Relaxed structures from a DFT study of one Sr atom on free-standing pristine monolayer 1H-WS2

They can include metastable forms and reference structures, such as a clean host or a free molecule. Learned potentials proposed many of the starting structures, and made any amorphous part.

A slab (S54SrW27), relaxed in r2SCAN+rVV10:
82
Lattice="14.2655 8.2362 0 -14.2655 8.2362 0 0 0 17" pbc="T T F"
S 1.591 0.919 5.796
S -6.345 3.664 5.789
S -3.174 3.657 5.794
S 0.005 3.657 5.793
S 3.176 3.663 5.789
S 6.346 3.665 5.789
S -11.097 6.413 5.794
S -7.927 6.409 5.785
S -4.755 6.405 5.785
S -1.584 6.402 5.789
S 1.586 6.405 5.785
S 4.758 6.408 5.786
S 7.928 6.413 5.793
S 11.1 6.41 5.817
S -3.169 9.147 5.789
S 0 9.147 5.789
S 12.681 9.148 5.817
S -9.506 9.156 5.789
S -6.337 9.153 5.785
S 3.168 9.153 5.786
S 6.337 9.156 5.789
S 9.506 9.155 5.796
S -4.748 11.897 5.794
S -1.584 11.892 5.795
S 1.579 11.897 5.793
S 4.751 11.901 5.789
S -0.004 14.645 5.817
W -7.929 4.581 7.348
W -4.76 4.579 7.35
W 1.59 4.579 7.35
W 4.76 4.58 7.348
W -9.505 7.325 7.35
W -6.34 7.322 7.346
W -3.171 7.317 7.348
W 0.002 7.317 7.348
W 3.171 7.322 7.346
W 6.336 7.325 7.35
W -7.92 10.069 7.348
W -4.754 10.062 7.35
W 1.585 10.062 7.35
W 4.751 10.069 7.348
W 0.018 1.838 7.36
W 3.179 1.836 7.354
W -1.584 4.574 7.352
W 7.928 4.579 7.352
W -12.667 7.335 7.36
W 9.497 7.335 7.36
W 12.681 7.322 7.382
W -1.585 10.058 7.353
W 7.917 10.073 7.353
W 11.078 10.073 7.36
W -3.165 12.796 7.36
W -0.003 12.795 7.36
W 3.168 12.814 7.352
S 1.601 0.925 8.927
S -1.584 0.954 8.921
S -6.348 3.67 8.911
S -3.178 3.674 8.915
S 0.008 3.674 8.916
S 3.179 3.67 8.911
S 6.342 3.662 8.909
S -11.081 6.408 8.915
S -7.923 6.409 8.909
S -4.757 6.408 8.909
S -1.585 6.406 8.909
S 1.588 6.408 8.909
S 4.754 6.409 8.909
S 7.912 6.408 8.915
S 11.063 6.389 8.922
S -3.172 9.142 8.911
S 0.003 9.142 8.911
S -9.499 9.155 8.911
S -6.339 9.15 8.909
S 3.17 9.15 8.909
S 6.33 9.156 8.911
S 9.495 9.162 8.927
S -4.76 11.885 8.915
S -1.584 11.88 8.927
S 1.592 11.885 8.915
S 4.755 11.898 8.909
S 0.033 14.624 8.921
Sr 12.682 7.323 11.215

A slab (S54SrW27), relaxed in r2SCAN+rVV10:
82
Lattice="14.2655 8.2362 0 -14.2655 8.2362 0 0 0 17" pbc="T T F"
S -1.586 0.917 5.807
S 1.584 0.917 5.807
S -6.348 3.665 5.784
S -3.178 3.664 5.789
S -0.001 3.654 5.798
S 3.176 3.664 5.789
S 6.345 3.665 5.784
S -11.101 6.409 5.8
S -7.933 6.411 5.787
S -4.76 6.407 5.782
S -1.587 6.4 5.787
S 1.584 6.4 5.788
S 4.757 6.407 5.782
S 7.93 6.411 5.787
S 11.099 6.409 5.799
S -3.172 9.148 5.783
S -0.001 9.143 5.785
S 3.169 9.148 5.783
S -9.505 9.155 5.787
S -6.338 9.154 5.783
S 6.335 9.154 5.783
S 9.503 9.154 5.787
S -4.75 11.899 5.788
S -1.585 11.89 5.787
S 1.583 11.89 5.787
S 4.748 11.899 5.788
S -0.001 14.639 5.809
W 3.19 1.841 7.349
W -7.931 4.579 7.347
W -4.765 4.582 7.346
W 4.762 4.582 7.346
W 7.928 4.579 7.347
W -6.342 7.323 7.345
W -3.174 7.319 7.345
W -0.001 7.315 7.347
W 3.172 7.319 7.345
W 6.34 7.323 7.345
W -7.919 10.071 7.346
W -4.754 10.066 7.345
W -1.587 10.058 7.346
W 1.585 10.058 7.346
W 4.751 10.066 7.345
W 7.916 10.071 7.346
W 11.074 10.077 7.348
W -0.001 12.785 7.349
W -0.001 1.839 7.365
W -1.589 4.575 7.354
W 1.587 4.575 7.354
W -12.674 7.319 7.365
W -9.51 7.328 7.353
W 9.508 7.327 7.353
W 12.672 7.319 7.365
W -3.166 12.806 7.354
W 3.163 12.806 7.354
S -1.611 0.932 8.915
S 1.609 0.932 8.915
S -6.348 3.666 8.907
S -3.186 3.673 8.911
S -0.001 3.674 8.924
S 3.184 3.672 8.911
S 6.346 3.666 8.907
S -11.084 6.399 8.922
S -7.924 6.409 8.908
S -4.76 6.409 8.906
S -1.589 6.408 8.908
S 1.586 6.408 8.908
S 4.758 6.409 8.907
S 7.922 6.409 8.908
S 11.082 6.399 8.922
S -3.174 9.147 8.906
S -0.001 9.142 8.906
S 3.172 9.146 8.906
S -9.494 9.157 8.913
S -6.335 9.153 8.906
S 6.333 9.153 8.906
S 9.491 9.157 8.913
S -4.756 11.893 8.907
S -1.588 11.878 8.914
S 1.586 11.878 8.914
S 4.754 11.893 8.908
S -0.001 14.61 8.913
Sr -0.002 16.47 11.218

A slab (S54SrW27), relaxed in r2SCAN+rVV10:
82
Lattice="14.2655 8.2362 0 -14.2655 8.2362 0 0 0 17" pbc="T T F"
S 0.006 3.644 5.816
S -3.171 3.651 5.793
S 3.182 3.651 5.792
S -7.924 6.396 5.79
S -4.754 6.395 5.79
S -1.583 6.389 5.793
S 1.595 6.389 5.793
S 4.766 6.395 5.79
S 7.936 6.396 5.789
S -12.677 9.14 5.817
S -9.506 9.144 5.794
S -6.336 9.14 5.786
S -3.165 9.137 5.786
S 0.006 9.134 5.789
S 3.177 9.137 5.786
S 6.348 9.14 5.786
S 9.518 9.145 5.794
S 12.69 9.141 5.816
S -7.915 11.887 5.79
S -4.747 11.885 5.786
S -1.578 11.879 5.79
S 1.591 11.878 5.79
S 4.759 11.885 5.787
S 7.927 11.888 5.79
S -3.158 14.628 5.794
S 0.006 14.622 5.793
S 3.17 14.627 5.794
W -6.339 7.313 7.349
W 6.351 7.312 7.349
W -1.58 10.048 7.349
W 1.592 10.048 7.349
W -4.749 10.054 7.347
W 4.761 10.054 7.348
W -6.328 12.801 7.349
W 6.34 12.801 7.349
W -3.178 1.834 7.359
W 0.006 1.817 7.38
W -4.756 4.567 7.354
W -1.6 4.568 7.358
W 1.612 4.568 7.358
W 4.767 4.566 7.354
W -9.507 7.309 7.354
W -3.168 7.312 7.35
W 0.006 7.306 7.353
W 3.18 7.311 7.35
W 9.518 7.31 7.353
W -11.075 10.07 7.359
W -7.914 10.056 7.35
W 7.926 10.056 7.35
W -3.164 12.794 7.35
W 0.006 12.792 7.354
W 3.177 12.794 7.351
W -1.572 15.525 7.359
W 1.585 15.524 7.359
S -3.18 3.657 8.927
S 0.006 3.686 8.918
S 3.192 3.657 8.928
S -7.92 6.394 8.911
S -4.756 6.401 8.911
S -1.586 6.404 8.914
S 1.599 6.403 8.914
S 4.769 6.401 8.911
S 7.932 6.394 8.91
S -12.642 9.119 8.918
S -9.492 9.14 8.915
S -6.332 9.141 8.91
S -3.166 9.139 8.91
S 0.006 9.138 8.91
S 3.178 9.139 8.91
S 6.344 9.14 8.91
S 9.504 9.14 8.915
S 12.654 9.12 8.919
S -7.909 11.887 8.911
S -4.749 11.882 8.91
S -1.582 11.874 8.912
S 1.594 11.873 8.912
S 4.761 11.882 8.911
S 7.921 11.887 8.912
S -3.169 14.618 8.915
S 0.006 14.611 8.928
S 3.181 14.618 8.916
Sr 0.009 1.818 11.214
